Relaxed surfaces of CuHf6N4 (P-3m1)

Miller indices refer to the conventional cell with roughly a = 3.2 Å, c = 16.9 Å. A slab's termination, or an adsorbate's site, needn't be the most stable one. Unless it was free, the lattice is the bulk crystal's, which may come from another functional.

A (01-14) slab (5 Cu, 30 Hf and 20 N atoms), relaxed in r2SCAN:
55
Lattice="3.1902 0 0 0 20.4016 0 0 0 24.9031" pbc="T T F"
Hf 1.595 2.335 7.344
N 0 3.833 7.462
Hf 1.595 5.365 7.822
N 0 6.977 7.757
N 0 13.401 7.847
Cu 0 0.086 7.896
Hf 1.595 8.503 7.962
Hf 1.595 11.828 8.031
N 0 16.569 8.012
Hf 1.595 14.919 8.093
Hf 1.595 18.147 8.139
Cu 1.595 1.24 9.64
Hf 0 3.492 9.843
N 1.595 5.163 9.957
Hf 0 6.773 10.079
N 1.595 8.352 10.102
Hf 0 10.086 10.101
Hf 0 13.24 10.246
N 1.595 14.923 10.183
Hf 0 16.474 10.333
N 1.595 18.065 10.302
Hf 0 19.692 10.422
Hf 1.595 5.102 12.218
N 0 6.739 12.283
Hf 1.595 8.361 12.308
N 0 9.904 12.366
Hf 1.595 11.584 12.43
Cu 0 2.993 12.452
Hf 1.595 14.804 12.473
N 0 16.484 12.537
Hf 1.595 18.026 12.595
N 0 19.649 12.62
Hf 1.595 0.885 12.685
Hf 0 6.696 14.481
N 1.595 8.323 14.602
Hf 0 9.913 14.57
N 1.595 11.464 14.721
Hf 0 13.148 14.657
Hf 0 16.302 14.802
N 1.595 18.036 14.801
Hf 0 19.615 14.824
N 1.595 0.823 14.946
Hf 0 2.494 15.06
Cu 1.595 4.747 15.263
Hf 1.595 8.241 16.764
Hf 1.595 11.469 16.81
N 0 9.818 16.891
Hf 1.595 14.56 16.872
Hf 1.595 17.885 16.941
Cu 0 5.901 17.007
Hf 1.595 0.621 17.081
N 0 12.987 17.056
N 0 19.411 17.146
N 0 2.153 17.441
Hf 1.595 3.652 17.56

A (01-13) slab (5 Cu, 30 Hf and 20 N atoms), relaxed in r2SCAN with the first 17 atoms held:
55
Lattice="3.1902 0 0 -1.5951 19.0471 0 0 0 26.9007" pbc="T T F"
Hf 1.595 5.38 11.431
N 0 6.901 11.719
Hf 1.595 8.564 11.938
Hf 1.595 11.686 12.475
N 0 13.349 12.694
Hf 1.595 14.869 12.982
N 0 16.448 13.242
Hf 0 3.4 13.411
Cu 1.595 1.202 13.45
Hf 1.595 18.052 13.49
N 1.595 5.004 13.659
Hf 0 6.582 13.919
N 1.595 8.103 14.207
Hf 0 9.766 14.426
Hf 0 12.888 14.963
N 1.595 14.551 15.182
Hf 0 16.071 15.47
Hf 1.595 9.523 7.691
N 0 11.011 7.666
Hf 1.595 12.496 8.133
Hf 0 1.139 8.338
N 0 14.114 8.254
N 1.595 2.62 8.575
Hf 1.595 15.637 8.591
Cu 0 17.958 8.679
Hf 0 4.109 9.079
N 1.595 5.683 9.193
Hf 0 7.225 9.452
Hf 0 10.496 10.026
N 1.595 12.177 10.222
Hf 0 13.67 10.541
Cu 1.595 18.895 10.571
N 1.595 15.236 10.739
Hf 1.595 2.069 10.903
Hf 0 16.834 11.058
N 0 3.744 11.178
N 1.595 17.707 15.723
Hf 1.595 4.618 15.842
Hf 1.595 0.335 15.997
N 0 6.216 16.162
Cu 0 2.557 16.33
Hf 1.595 7.782 16.36
N 0 9.275 16.679
Hf 1.595 10.955 16.875
Hf 1.595 14.227 17.448
N 0 15.768 17.707
Hf 1.595 17.343 17.821
Cu 1.595 3.493 18.222
Hf 0 5.814 18.31
N 0 18.831 18.326
Hf 0 1.265 18.563
N 1.595 7.338 18.646
Hf 0 8.955 18.768
N 1.595 10.441 19.234
Hf 0 11.928 19.209

A (0001) slab (1 Cu, 6 Hf and 4 N atoms), relaxed in r2SCAN with the first 4 atoms held:
11
Lattice="3.1902 0 0 -1.5951 2.7628 0 0 0 30.1536" pbc="T T F"
Hf 0 0 12.14
N 0 1.842 13.384
Hf 1.595 0.921 14.786
Hf 0 1.842 17.363
Cu 0 0 7.533
Hf 0 1.842 9.48
N 1.595 0.921 10.853
N 1.595 0.921 18.778
Hf 0 0 20.043
N 0 1.842 21.315
Hf 1.595 0.921 22.654

A (01-12) slab (8 Cu, 48 Hf and 32 N atoms), relaxed in r2SCAN with the first 34 atoms held:
88
Lattice="3.1902 0 0 0 36.0348 0 0 0 25.5187" pbc="T T F"
N 1.595 4.584 10.861
N 1.595 22.601 10.861
N 0 12.982 11.058
N 0 30.999 11.058
Hf 0 6.111 11.336
Hf 0 24.129 11.336
Hf 1.595 14.448 11.553
Hf 1.595 32.465 11.553
N 1.595 7.578 11.831
N 1.595 25.595 11.831
N 0 15.976 12.028
N 0 33.993 12.028
Hf 0 9.194 12.278
Hf 0 27.212 12.278
Hf 1.595 17.53 12.495
Hf 1.595 35.548 12.495
Cu 0 1.695 12.759
Cu 0 19.712 12.759
Hf 1.595 3.876 13.024
Hf 1.595 21.894 13.024
Hf 0 12.212 13.241
Hf 0 30.23 13.241
N 0 5.431 13.491
N 0 23.448 13.491
N 1.595 13.829 13.687
N 1.595 31.846 13.687
Hf 1.595 6.959 13.966
Hf 1.595 24.976 13.966
Hf 0 15.295 14.182
Hf 0 33.313 14.182
N 0 8.425 14.461
N 0 26.442 14.461
N 1.595 16.823 14.658
N 1.595 34.84 14.658
Hf 1.595 2.435 7.734
Cu 0 0.351 7.861
Hf 1.595 20.286 7.923
N 0 3.86 8.131
N 0 21.709 8.133
Hf 0 10.707 8.165
Hf 0 28.655 8.222
N 1.595 12.17 8.349
N 1.595 30.123 8.371
Hf 1.595 5.236 8.831
Hf 1.595 23.152 8.806
Hf 0 13.563 9.022
Hf 0 31.52 9.018
N 0 24.719 9.15
N 0 6.779 9.18
N 1.595 15.135 9.363
N 1.595 33.072 9.372
Hf 1.595 8.23 9.64
Hf 1.595 26.171 9.614
Cu 1.595 0.727 9.778
Hf 0 34.535 9.827
Hf 0 16.589 9.856
Cu 1.595 18.77 10.044
Hf 0 2.985 10.385
Hf 0 21.005 10.42
Hf 1.595 11.358 10.628
Hf 1.595 29.359 10.661
Hf 1.595 10.049 14.89
Hf 1.595 28.082 14.858
Hf 0 0.402 15.099
Hf 0 18.422 15.134
Cu 1.595 2.636 15.475
Hf 0 4.817 15.663
Cu 1.595 20.68 15.741
Hf 0 22.907 15.692
Hf 1.595 13.176 15.879
Hf 1.595 31.27 15.905
N 1.595 24.369 16.147
N 1.595 6.272 16.156
N 0 14.627 16.339
N 0 32.722 16.369
Hf 0 7.843 16.497
Hf 0 25.921 16.501
Hf 1.595 16.171 16.687
Hf 1.595 34.289 16.712
N 1.595 27.318 17.148
N 1.595 9.237 17.17
Hf 0 28.787 17.297
Hf 0 10.699 17.354
N 0 17.546 17.387
N 0 35.733 17.386
Hf 1.595 1.12 17.596
Cu 0 21.055 17.657
Hf 1.595 18.972 17.785
